Relaxed structures from a DFT study of Cd on Zn's site at the inversion domain boundary of the type IDB* on (10-10) in ZnO (P63mc)

They can include metastable forms and reference structures, such as a clean host or a free molecule. Learned potentials proposed many of the starting structures, and made any amorphous part.

A guest at one site (CdO144Zn143), relaxed in r2SCAN:
288
Lattice="9.7068 0 0 0 10.4233 0 0 0 33.7427" pbc="T T T"
Zn 3.258 10.393 0.814
Zn 9.684 10.393 0.815
O 3.256 3.212 0.852
O 6.471 3.2 0.864
O 9.687 3.212 0.852
Zn 3.252 5.184 0.857
Zn 6.471 5.179 0.868
Zn 9.691 5.184 0.858
O 0.002 8.413 0.862
O 3.234 8.413 0.862
O 6.471 8.42 0.867
Zn 6.471 10.397 0.862
O 1.618 0.661 1.618
O 4.85 0.589 1.803
O 8.092 0.589 1.803
Zn 1.618 2.623 1.769
Zn 4.855 2.571 1.802
Zn 8.087 2.571 1.802
O 1.618 5.763 1.792
O 4.858 5.817 1.803
O 8.085 5.817 1.803
Zn 1.618 7.74 1.769
Zn 4.853 7.794 1.801
Zn 8.09 7.794 1.801
O 1.618 3.175 3.672
O 4.869 3.214 3.662
O 8.073 3.214 3.662
Zn 1.618 5.177 3.677
Zn 4.867 5.186 3.67
Zn 8.076 5.186 3.67
O 1.618 8.224 3.67
O 4.85 8.412 3.674
O 8.093 8.411 3.674
Cd 1.618 10.402 3.671
Zn 4.882 10.392 3.678
Zn 8.061 10.392 3.679
O 6.471 0.601 4.629
Zn 3.261 2.622 4.624
Zn 6.471 2.571 4.609
Zn 9.682 2.622 4.624
O 3.245 5.762 4.621
O 6.471 5.818 4.618
O 9.697 5.762 4.621
Zn 3.259 7.735 4.62
Zn 9.683 7.735 4.62
Zn 6.471 7.791 4.607
O 3.38 0.664 4.711
O 9.562 0.664 4.711
O 3.238 3.219 6.505
O 6.471 3.212 6.48
O 9.704 3.219 6.505
Zn 3.238 5.194 6.515
Zn 6.471 5.193 6.495
Zn 9.705 5.194 6.515
O 3.24 8.422 6.473
O 6.471 8.429 6.475
O 9.703 8.421 6.473
Zn 3.262 10.404 6.544
Zn 6.471 10.412 6.505
Zn 9.681 10.404 6.544
O 1.618 0.573 7.419
Zn 1.618 2.605 7.398
Zn 4.859 2.609 7.405
Zn 8.083 2.609 7.405
O 1.618 5.809 7.411
O 4.859 5.803 7.412
O 8.084 5.803 7.412
Zn 1.618 7.836 7.389
Zn 4.859 7.83 7.396
Zn 8.084 7.83 7.396
O 4.874 0.583 7.453
O 8.069 0.583 7.453
Zn 1.618 0.632 9.39
Zn 4.861 0.641 9.411
Zn 8.082 0.641 9.411
O 1.618 2.658 9.367
O 4.855 2.669 9.375
O 8.087 2.669 9.375
Zn 4.855 5.845 9.38
Zn 8.088 5.845 9.38
Zn 1.618 5.853 9.379
O 1.618 7.882 9.359
O 4.854 7.875 9.363
O 8.088 7.875 9.363
O 0.001 0.035 10.302
O 3.235 0.035 10.302
O 6.471 0.031 10.32
Zn 0.003 3.269 10.276
Zn 3.233 3.269 10.276
Zn 6.471 3.272 10.285
O 0.002 5.25 10.29
O 3.234 5.25 10.289
O 6.471 5.252 10.295
Zn -0.001 8.479 10.274
Zn 3.237 8.479 10.274
Zn 6.471 8.476 10.278
Zn 0.002 0.676 12.169
Zn 3.235 0.676 12.169
Zn 6.471 0.676 12.183
O 0.001 2.65 12.155
O 3.235 2.65 12.155
O 6.471 2.65 12.161
Zn 0 5.886 12.16
Zn 3.236 5.886 12.16
Zn 6.471 5.886 12.165
O 0 7.86 12.151
O 3.236 7.86 12.151
O 6.471 7.86 12.156
O 1.618 0.041 13.092
O 4.85 0.041 13.095
O 8.093 0.041 13.095
Zn 1.618 3.276 13.084
Zn 4.852 3.276 13.086
Zn 8.091 3.276 13.086
O 1.618 5.254 13.086
O 4.852 5.254 13.087
O 8.091 5.254 13.087
Zn 1.618 8.486 13.082
Zn 4.852 8.487 13.083
Zn 8.09 8.487 13.083
Zn 1.618 0.671 14.959
Zn 4.852 0.671 14.961
Zn 8.091 0.671 14.961
O 1.618 2.648 14.953
O 4.853 2.648 14.954
O 8.09 2.648 14.954
Zn 1.618 5.882 14.954
Zn 4.853 5.882 14.955
Zn 8.09 5.882 14.955
O 1.618 7.859 14.951
O 4.853 7.859 14.952
O 8.09 7.859 14.952
O 0.001 0.041 15.889
O 3.235 0.041 15.889
O 6.472 0.041 15.887
Zn 0.001 3.276 15.885
Zn 3.235 3.276 15.885
Zn 6.471 3.276 15.884
O 0.001 5.253 15.885
O 3.235 5.253 15.885
O 6.472 5.253 15.884
Zn 0.001 8.487 15.883
Zn 3.235 8.487 15.883
Zn 6.471 8.487 15.882
O 0 7.858 17.75
O 3.236 7.858 17.75
O 6.472 7.858 17.75
Zn 0.001 0.669 17.755
Zn 3.236 0.669 17.755
Zn 6.472 0.669 17.754
O 0 2.647 17.751
O 3.236 2.647 17.751
O 6.472 2.647 17.751
Zn 0 5.881 17.752
Zn 3.236 5.881 17.752
Zn 6.472 5.881 17.752
O 1.618 0.04 18.684
O 4.854 0.04 18.683
O 8.089 0.04 18.683
Zn 1.618 3.275 18.681
Zn 4.854 3.275 18.681
Zn 8.089 3.275 18.681
O 1.618 5.252 18.682
O 4.854 5.252 18.682
O 8.089 5.252 18.682
Zn 1.618 8.486 18.68
Zn 4.854 8.486 18.68
Zn 8.089 8.486 18.68
O 1.618 2.645 20.548
O 4.854 2.645 20.548
O 8.089 2.645 20.548
O 1.618 7.856 20.547
O 4.854 7.856 20.547
O 8.089 7.856 20.547
Zn 1.618 0.667 20.552
Zn 4.854 0.667 20.552
Zn 8.089 0.667 20.552
Zn 1.618 5.879 20.551
Zn 4.854 5.879 20.551
Zn 8.089 5.879 20.551
O 0 0.039 21.479
O 3.236 0.039 21.479
O 6.472 0.039 21.479
Zn 0 3.277 21.472
Zn 3.236 3.277 21.472
Zn 6.472 3.277 21.472
O 0 5.251 21.479
O 3.236 5.251 21.479
O 6.472 5.251 21.479
Zn 0 8.488 21.471
Zn 3.236 8.488 21.471
Zn 6.472 8.489 21.471
O 0.001 2.638 23.341
O 3.235 2.638 23.341
O 6.471 2.638 23.341
O 0.001 7.849 23.34
O 3.235 7.849 23.34
O 6.471 7.848 23.34
Zn 0.001 0.658 23.356
Zn 3.235 0.658 23.356
Zn 6.472 0.658 23.356
Zn 0.001 5.869 23.357
Zn 3.235 5.869 23.357
Zn 6.472 5.869 23.357
Zn 4.853 8.447 24.249
Zn 8.09 8.447 24.249
O 1.618 0.053 24.264
O 4.853 0.052 24.261
O 8.09 0.052 24.261
Zn 1.618 3.237 24.251
Zn 4.853 3.237 24.25
Zn 8.09 3.237 24.25
O 1.618 5.266 24.267
O 4.853 5.266 24.266
O 8.09 5.266 24.265
Zn 1.618 8.448 24.251
Zn 1.618 0.012 26.231
Zn 4.852 0.012 26.228
Zn 8.091 0.012 26.228
O 1.618 3.195 26.219
O 4.852 3.195 26.217
O 8.09 3.195 26.217
Zn 1.618 5.223 26.234
Zn 4.853 5.223 26.233
Zn 8.09 5.223 26.233
O 1.618 8.406 26.218
O 4.853 8.406 26.217
O 8.09 8.406 26.216
O 0 0.611 27.139
O 3.236 0.611 27.139
O 6.471 0.612 27.131
Zn 0 2.591 27.127
Zn 3.235 2.591 27.127
Zn 6.471 2.592 27.123
O 0 5.823 27.145
O 3.236 5.823 27.145
O 6.471 5.822 27.142
Zn 0 7.802 27.127
Zn 3.236 7.802 27.127
Zn 6.471 7.801 27.123
O 0 3.209 29.005
O 3.235 3.209 29.005
O 6.471 3.21 29
Zn 0.001 5.183 29.014
Zn 3.235 5.183 29.014
Zn 6.471 5.183 29.01
O 0 8.42 29.005
O 3.236 8.42 29.005
O 6.471 8.419 29.001
Zn 0 10.395 29.007
Zn 3.236 10.395 29.007
Zn 6.471 10.392 28.995
O 1.618 0.605 29.927
O 4.859 0.604 29.922
O 8.084 0.604 29.922
Zn 1.618 2.583 29.934
Zn 4.855 2.582 29.93
Zn 8.088 2.582 29.93
O 1.618 5.815 29.94
O 4.855 5.814 29.937
O 8.088 5.814 29.937
Zn 1.618 7.793 29.934
Zn 4.855 7.791 29.931
Zn 8.088 7.791 29.931
O 1.618 3.208 31.805
O 4.858 3.209 31.799
O 8.085 3.209 31.799
Zn 1.618 5.185 31.808
Zn 4.856 5.185 31.804
Zn 8.087 5.185 31.804
O 1.618 8.421 31.804
O 4.859 8.416 31.802
O 8.084 8.416 31.802
Zn 1.618 10.4 31.795
Zn 4.868 10.393 31.784
Zn 8.074 10.393 31.784
O 3.251 0.602 32.696
O 6.471 0.601 32.738
O 9.692 0.602 32.697
Zn 3.24 2.578 32.73
Zn 6.471 2.581 32.736
Zn 9.703 2.578 32.73
O 3.238 5.816 32.735
O 6.471 5.81 32.744
O 9.705 5.816 32.735
Zn 3.238 7.793 32.73
Zn 6.471 7.787 32.742
Zn 9.705 7.793 32.73

A guest at one site (CdO144Zn143), relaxed in r2SCAN:
288
Lattice="9.7068 0 0 0 10.4233 0 0 0 33.7427" pbc="T T T"
O 3.38 3.275 0.775
O 9.562 3.275 0.775
O 6.471 3.213 0.856
Zn 3.26 5.236 0.855
Zn 6.471 5.186 0.87
Zn 9.682 5.237 0.855
O 3.244 8.376 0.864
O 6.471 8.431 0.867
O 9.697 8.376 0.864
Zn 3.258 10.352 0.858
Zn 6.471 10.407 0.868
Zn 9.683 10.352 0.858
O 1.617 0.414 1.814
O 4.85 0.599 1.81
O 8.092 0.599 1.81
Cd 1.617 2.591 1.819
Zn 4.881 2.578 1.808
Zn 8.06 2.578 1.808
O 1.617 5.785 1.813
O 4.868 5.825 1.822
O 8.073 5.825 1.822
Zn 1.617 7.786 1.809
Zn 4.867 7.797 1.816
Zn 8.075 7.797 1.816
O 4.849 3.201 3.682
O 8.092 3.201 3.682
Zn 1.617 5.236 3.717
Zn 4.854 5.184 3.683
Zn 8.087 5.184 3.683
O 1.617 8.377 3.693
O 4.857 8.43 3.681
O 8.084 8.43 3.681
Zn 1.617 10.354 3.716
Zn 4.852 10.407 3.685
Zn 8.089 10.407 3.685
O 1.617 3.274 3.871
O 0.001 0.601 4.623
O 3.233 0.601 4.623
O 6.471 0.608 4.618
Zn 6.471 2.582 4.616
O 3.255 5.824 4.631
O 6.471 5.812 4.619
O 9.686 5.824 4.631
Zn 3.251 7.793 4.62
Zn 6.471 7.787 4.61
Zn 9.69 7.793 4.62
Zn 3.258 2.577 4.665
Zn 9.683 2.577 4.665
O 3.251 3.22 6.528
O 6.471 3.219 6.484
O 9.691 3.221 6.528
Zn 3.24 5.198 6.506
Zn 6.471 5.202 6.498
Zn 9.702 5.198 6.506
O 3.237 8.434 6.488
O 6.471 8.428 6.479
O 9.704 8.434 6.488
Zn 3.237 10.413 6.508
Zn 6.471 10.408 6.496
Zn 9.704 10.413 6.508
O 1.617 0.595 7.412
O 4.858 0.588 7.416
O 8.083 0.588 7.416
Zn 1.617 2.626 7.408
Zn 4.868 2.618 7.42
Zn 8.073 2.618 7.42
O 1.617 5.803 7.408
O 4.857 5.805 7.414
O 8.084 5.805 7.414
Zn 1.617 7.83 7.394
Zn 4.855 7.832 7.398
Zn 8.086 7.832 7.398
Zn 1.617 0.63 9.381
Zn 4.854 0.623 9.385
Zn 8.087 0.623 9.385
O 1.617 2.657 9.376
O 4.858 2.651 9.383
O 8.084 2.651 9.383
Zn 1.617 5.84 9.376
Zn 4.854 5.843 9.381
Zn 8.087 5.843 9.381
O 1.617 7.869 9.362
O 4.853 7.872 9.366
O 8.088 7.872 9.366
O 0.001 0.028 10.292
O 3.234 0.028 10.292
O 6.471 0.026 10.297
Zn 3.236 3.262 10.28
Zn 6.471 3.263 10.291
Zn 9.705 3.262 10.28
O -0.001 5.242 10.289
O 3.235 5.242 10.289
O 6.471 5.243 10.294
Zn 0.001 8.472 10.274
Zn 3.234 8.472 10.274
Zn 6.471 8.471 10.278
Zn 0 0.668 12.161
Zn 3.235 0.668 12.161
Zn 6.471 0.667 12.164
O 0 2.642 12.157
O 3.235 2.642 12.157
O 6.471 2.641 12.164
Zn 0 5.879 12.159
Zn 3.235 5.879 12.159
Zn 6.471 5.88 12.164
O 0 7.853 12.152
O 3.235 7.853 12.152
O 6.471 7.853 12.155
O 1.617 0.035 13.085
O 4.852 0.035 13.086
O 8.09 0.035 13.086
Zn 1.617 3.269 13.083
Zn 4.851 3.269 13.086
Zn 8.091 3.269 13.086
O 1.617 5.247 13.084
O 4.852 5.248 13.085
O 8.09 5.248 13.085
Zn 1.617 8.481 13.081
Zn 4.852 8.481 13.082
Zn 8.09 8.481 13.082
O 1.618 7.854 14.949
Zn 1.618 0.665 14.952
Zn 4.853 0.665 14.953
Zn 8.089 0.665 14.953
O 1.618 2.642 14.951
O 4.853 2.642 14.954
O 8.089 2.642 14.954
Zn 1.618 5.877 14.951
Zn 4.853 5.877 14.953
Zn 8.089 5.877 14.953
O 4.853 7.854 14.95
O 8.089 7.854 14.95
O 0 0.036 15.883
O 3.235 0.036 15.883
O 6.471 0.036 15.883
Zn 0.001 3.271 15.882
Zn 3.235 3.271 15.882
Zn 6.471 3.271 15.882
O 0 5.248 15.882
O 3.235 5.248 15.882
O 6.471 5.248 15.882
Zn 0 8.482 15.881
Zn 3.235 8.482 15.881
Zn 6.471 8.482 15.88
Zn 0 0.665 17.75
Zn 3.236 0.665 17.75
Zn 6.471 0.665 17.75
O 0 2.642 17.749
O 3.236 2.642 17.749
O 6.471 2.642 17.749
Zn 0 5.877 17.749
Zn 3.236 5.877 17.749
Zn 6.471 5.877 17.749
O 0 7.854 17.748
O 3.236 7.854 17.748
O 6.471 7.854 17.748
O 1.618 0.037 18.68
O 4.853 0.037 18.68
O 8.089 0.037 18.68
Zn 1.618 3.272 18.677
Zn 4.853 3.272 18.677
Zn 8.089 3.272 18.677
O 1.618 5.249 18.679
O 4.853 5.249 18.679
O 8.089 5.249 18.679
Zn 1.618 8.483 18.677
Zn 4.853 8.483 18.677
Zn 8.089 8.483 18.677
Zn 1.618 0.665 20.549
Zn 4.854 0.665 20.549
Zn 8.089 0.665 20.549
O 1.618 2.642 20.544
O 4.853 2.643 20.544
O 8.089 2.643 20.544
Zn 1.618 5.877 20.547
Zn 4.853 5.877 20.548
Zn 8.089 5.877 20.548
O 1.618 7.855 20.545
O 4.854 7.855 20.545
O 8.089 7.855 20.545
O 0 0.038 21.477
O 3.236 0.038 21.477
O 6.471 0.038 21.477
Zn 0 3.276 21.466
Zn 3.235 3.276 21.466
Zn 6.471 3.276 21.467
O 0 5.25 21.476
O 3.236 5.25 21.476
O 6.471 5.25 21.476
Zn 0 8.487 21.469
Zn 3.236 8.487 21.469
Zn 6.471 8.487 21.469
O 0.001 2.636 23.334
O 3.235 2.636 23.334
O 6.471 2.637 23.335
O 0.001 7.85 23.338
O 3.235 7.85 23.338
O 6.471 7.85 23.338
Zn 0.001 0.657 23.354
Zn 3.235 0.657 23.354
Zn 6.471 0.657 23.355
Zn 0.001 5.87 23.353
Zn 3.235 5.87 23.353
Zn 6.471 5.87 23.353
Zn 1.618 3.238 24.244
Zn 4.852 3.238 24.241
Zn 8.09 3.238 24.241
Zn 1.618 8.448 24.25
Zn 4.853 8.448 24.248
Zn 8.09 8.448 24.248
O 1.618 0.053 24.265
O 4.853 0.053 24.263
O 8.09 0.053 24.263
O 1.618 5.266 24.262
O 4.853 5.266 24.26
O 8.09 5.266 24.26
Zn 1.618 0.011 26.232
Zn 4.852 0.011 26.231
Zn 8.091 0.011 26.231
O 1.618 3.195 26.211
O 4.85 3.194 26.207
O 8.093 3.194 26.207
Zn 1.618 5.224 26.23
Zn 4.852 5.223 26.228
Zn 8.09 5.223 26.228
O 1.618 8.406 26.217
O 4.852 8.406 26.216
O 8.09 8.406 26.216
O 0.001 0.611 27.144
O 3.235 0.611 27.144
O 6.471 0.61 27.138
Zn 0.001 2.591 27.119
Zn 3.235 2.591 27.119
Zn 6.471 2.589 27.105
O 0 5.823 27.14
O 3.236 5.823 27.14
O 6.471 5.824 27.134
Zn 0 7.802 27.127
Zn 3.236 7.802 27.127
Zn 6.471 7.803 27.123
O 0.002 3.211 28.995
O 3.234 3.211 28.995
O 6.471 3.214 28.976
Zn 3.237 5.186 29.011
Zn 6.471 5.187 29.004
Zn 9.706 5.186 29.011
O 0.001 8.421 29.005
O 3.235 8.421 29.005
O 6.471 8.422 29
Zn 0.002 10.395 29.013
Zn 3.234 10.395 29.013
Zn 6.471 10.394 29.007
O 1.618 0.607 29.941
O 4.854 0.604 29.934
O 8.088 0.604 29.934
Zn 1.618 2.585 29.925
Zn 4.86 2.582 29.906
Zn 8.082 2.582 29.906
O 1.618 5.815 29.936
O 4.856 5.82 29.932
O 8.087 5.82 29.932
Zn 1.618 7.793 29.935
Zn 4.855 7.797 29.933
Zn 8.087 7.797 29.933
O 1.618 3.201 31.801
O 4.873 3.214 31.765
O 8.069 3.214 31.765
Zn 1.618 5.181 31.805
Zn 4.859 5.188 31.8
Zn 8.084 5.188 31.8
O 1.618 8.431 31.802
O 4.859 8.428 31.802
O 8.083 8.428 31.802
Zn 1.618 10.408 31.811
Zn 4.859 10.404 31.803
Zn 8.083 10.404 31.803
O 3.24 0.601 32.747
O 6.471 0.611 32.744
O 9.702 0.601 32.747
Zn 3.263 2.582 32.695
Zn 6.471 2.593 32.732
Zn 9.679 2.582 32.695
O 3.237 5.825 32.719
O 6.471 5.819 32.745
O 9.705 5.825 32.719
Zn 3.237 7.797 32.723
Zn 6.471 7.796 32.743
Zn 9.705 7.797 32.723

A guest at one site (CdO144Zn143), relaxed in r2SCAN:
288
Lattice="9.7068 0 0 0 10.4233 0 0 0 33.7427" pbc="T T T"
O -0.001 3.176 0.87
O 3.25 3.217 0.86
O 6.455 3.217 0.86
Zn -0.001 5.178 0.873
Zn 3.249 5.189 0.867
Zn 6.457 5.189 0.867
O -0.001 8.229 0.869
O 3.232 8.414 0.873
O 6.474 8.414 0.873
Zn 3.263 10.394 0.875
Zn 6.441 10.394 0.875
Cd 9.705 10.407 0.867
O 4.852 0.604 1.827
Zn 1.642 2.628 1.828
Zn 4.853 2.577 1.812
Zn 8.063 2.628 1.828
O 1.626 5.767 1.82
O 4.853 5.823 1.816
O 8.079 5.767 1.82
Zn 1.64 7.743 1.824
Zn 8.065 7.743 1.825
Zn 4.853 7.798 1.813
O 1.762 0.667 1.908
O 7.942 0.667 1.909
O 1.619 3.217 3.706
O 4.853 3.211 3.681
O 8.087 3.217 3.707
Zn 1.619 5.19 3.704
Zn 4.853 5.189 3.684
Zn 8.087 5.19 3.704
O 1.622 8.417 3.678
O 4.853 8.427 3.68
O 8.085 8.417 3.678
Zn 1.645 10.398 3.732
Zn 4.853 10.409 3.696
Zn 8.061 10.398 3.733
O 0 0.593 4.624
Zn 0 2.57 4.615
Zn 3.241 2.577 4.62
Zn 6.465 2.577 4.62
O 0 5.823 4.623
O 3.241 5.819 4.623
O 6.465 5.819 4.623
Zn 0 7.797 4.607
Zn 3.241 7.793 4.615
Zn 6.465 7.793 4.615
O 3.255 0.606 4.661
O 6.451 0.606 4.661
O 0 3.213 6.485
O 3.239 3.218 6.49
O 6.468 3.218 6.49
Zn 0 5.194 6.498
Zn 3.238 5.197 6.501
Zn 6.469 5.197 6.501
O 0 8.429 6.479
O 3.236 8.425 6.485
O 6.471 8.425 6.485
Zn 0 10.409 6.508
Zn 3.242 10.405 6.528
Zn 6.465 10.405 6.528
O 1.616 0.589 7.418
O 4.853 0.589 7.438
O 8.091 0.589 7.418
Zn 1.619 2.618 7.397
Zn 4.854 2.617 7.405
Zn 8.088 2.618 7.397
O 1.617 5.799 7.408
O 4.853 5.799 7.414
O 8.09 5.799 7.408
Zn 1.616 7.827 7.392
Zn 4.854 7.826 7.398
Zn 8.091 7.827 7.392
Zn 1.617 0.634 9.385
Zn 4.854 0.637 9.401
Zn 8.09 0.634 9.385
O 1.619 2.662 9.365
O 4.854 2.664 9.373
O 8.09 2.662 9.365
Zn 1.618 5.843 9.376
Zn 4.854 5.842 9.381
Zn 8.09 5.843 9.376
O 1.618 7.872 9.36
O 4.854 7.871 9.365
O 8.09 7.872 9.36
O 0 0.031 10.294
O 3.232 0.031 10.297
O 6.475 0.031 10.297
Zn 0.001 3.265 10.274
Zn 3.234 3.266 10.277
Zn 6.474 3.266 10.277
O 0 5.245 10.288
O 3.235 5.246 10.29
O 6.473 5.246 10.29
Zn 0.001 8.475 10.271
Zn 3.235 8.475 10.272
Zn 6.473 8.475 10.272
O 0.001 7.856 12.149
Zn 0.001 0.671 12.162
Zn 3.235 0.671 12.165
Zn 6.474 0.671 12.165
O 0.001 2.645 12.151
O 3.236 2.645 12.153
O 6.473 2.645 12.153
Zn 0.001 5.882 12.157
Zn 3.236 5.883 12.159
Zn 6.472 5.883 12.159
O 3.236 7.857 12.15
O 6.473 7.857 12.15
O 1.617 0.038 13.086
O 4.854 0.038 13.085
O 8.091 0.038 13.086
Zn 1.618 3.272 13.081
Zn 4.854 3.272 13.08
Zn 8.091 3.272 13.081
O 1.618 5.25 13.083
O 4.854 5.25 13.082
O 8.09 5.25 13.083
Zn 1.618 8.483 13.079
Zn 4.854 8.483 13.078
Zn 8.09 8.483 13.079
O 1.619 2.644 14.949
O 4.854 2.644 14.949
O 8.09 2.644 14.949
O 1.619 7.856 14.947
O 4.854 7.856 14.947
O 8.09 7.856 14.948
Zn 1.618 0.667 14.953
Zn 4.854 0.667 14.952
Zn 8.09 0.667 14.953
Zn 1.619 5.879 14.95
Zn 4.854 5.879 14.95
Zn 8.09 5.879 14.95
O 0.001 0.037 15.882
O 3.237 0.038 15.881
O 6.472 0.038 15.881
Zn 0.001 3.272 15.879
Zn 3.237 3.272 15.879
Zn 6.472 3.272 15.879
O 0.001 5.25 15.88
O 3.237 5.25 15.88
O 6.472 5.25 15.88
Zn 0.001 8.483 15.878
Zn 3.237 8.483 15.878
Zn 6.472 8.483 15.878
Zn 0.001 0.666 17.748
Zn 3.237 0.666 17.748
Zn 6.472 0.666 17.748
O 0.001 2.644 17.746
O 3.236 2.644 17.746
O 6.472 2.644 17.746
Zn 0.001 5.878 17.747
Zn 3.237 5.878 17.747
Zn 6.472 5.878 17.747
O 0.001 7.855 17.745
O 3.236 7.855 17.745
O 6.472 7.855 17.745
O 1.619 0.037 18.677
O 4.854 0.037 18.677
O 8.09 0.037 18.677
Zn 1.619 3.272 18.676
Zn 4.854 3.272 18.676
Zn 8.09 3.272 18.676
O 1.619 5.249 18.678
O 4.854 5.249 18.678
O 8.09 5.249 18.678
Zn 1.619 8.484 18.675
Zn 4.854 8.484 18.675
Zn 8.09 8.484 18.675
Zn 1.618 0.665 20.545
Zn 4.854 0.665 20.545
Zn 8.091 0.665 20.545
O 1.618 2.643 20.543
O 4.854 2.643 20.543
O 8.09 2.643 20.543
Zn 1.618 5.876 20.547
Zn 4.854 5.876 20.547
Zn 8.09 5.876 20.547
O 1.618 7.854 20.542
O 4.854 7.854 20.543
O 8.09 7.854 20.542
O 0.001 0.038 21.474
O 3.236 0.037 21.471
O 6.473 0.037 21.471
Zn 0.001 3.275 21.468
Zn 3.236 3.275 21.466
Zn 6.472 3.275 21.466
O 0.001 5.249 21.476
O 3.236 5.249 21.475
O 6.472 5.249 21.475
Zn 0.001 8.487 21.467
Zn 3.236 8.487 21.466
Zn 6.473 8.487 21.466
Zn 3.235 0.657 23.347
Zn 6.474 0.657 23.347
O 0.001 2.637 23.337
O 3.235 2.637 23.336
O 6.473 2.637 23.336
O 0.001 7.848 23.336
O 3.234 7.847 23.334
O 6.474 7.847 23.334
Zn 0.001 0.657 23.351
Zn 0.001 5.868 23.353
Zn 3.235 5.867 23.352
Zn 6.473 5.867 23.352
O 4.854 0.049 24.248
Zn 1.618 3.236 24.248
Zn 4.854 3.237 24.244
Zn 8.09 3.236 24.248
Zn 1.618 8.447 24.247
Zn 4.854 8.443 24.241
Zn 8.09 8.447 24.247
O 1.619 0.052 24.257
O 8.089 0.052 24.257
O 1.618 5.265 24.263
O 4.854 5.266 24.26
O 8.09 5.265 24.263
Zn 1.618 0.014 26.224
Zn 4.854 0.012 26.212
Zn 8.089 0.014 26.224
O 1.618 3.197 26.216
O 4.854 3.197 26.211
O 8.09 3.197 26.216
Zn 1.618 5.224 26.231
Zn 4.854 5.224 26.227
Zn 8.09 5.224 26.231
O 1.618 8.407 26.215
O 4.854 8.406 26.209
O 8.089 8.407 26.215
O 0 0.614 27.13
O 3.241 0.613 27.124
O 6.466 0.613 27.125
Zn 0 2.593 27.126
Zn 3.237 2.593 27.122
Zn 6.47 2.593 27.122
O 0 5.824 27.143
O 3.237 5.823 27.14
O 6.471 5.823 27.14
Zn 0 7.804 27.124
Zn 3.237 7.802 27.121
Zn 6.47 7.802 27.121
O 0 3.211 29.005
O 3.24 3.212 28.998
O 6.467 3.212 28.998
Zn 0 5.185 29.013
Zn 3.238 5.185 29.009
Zn 6.469 5.185 29.009
O 0 8.424 29.003
O 3.241 8.418 29
O 6.466 8.418 29.001
Zn 0 10.4 29
Zn 3.25 10.392 28.988
Zn 6.456 10.392 28.988
O 1.633 0.605 29.895
O 4.853 0.605 29.936
O 8.073 0.605 29.895
Zn 1.622 2.582 29.927
Zn 4.853 2.585 29.934
Zn 8.084 2.582 29.927
O 1.62 5.82 29.934
O 4.853 5.813 29.943
O 8.087 5.82 29.934
Zn 1.62 7.797 29.927
Zn 4.853 7.791 29.939
Zn 8.087 7.797 29.927
O 1.638 3.215 31.793
O 4.853 3.203 31.805
O 8.068 3.215 31.793
Zn 1.633 5.187 31.8
Zn 4.853 5.181 31.81
Zn 8.073 5.187 31.8
O 1.615 8.416 31.803
O 4.853 8.423 31.808
O 8.091 8.416 31.803
Zn 1.64 10.395 31.756
Zn 4.853 10.4 31.803
Zn 8.066 10.395 31.756
O 0 0.665 32.558
O 3.232 0.593 32.744
O 6.474 0.592 32.744
Zn 0 2.627 32.71
Zn 3.237 2.575 32.744
Zn 6.469 2.575 32.744
O 0 5.767 32.733
O 3.24 5.821 32.744
O 6.466 5.821 32.744
Zn 0 7.744 32.712
Zn 3.235 7.798 32.743
Zn 6.471 7.798 32.743
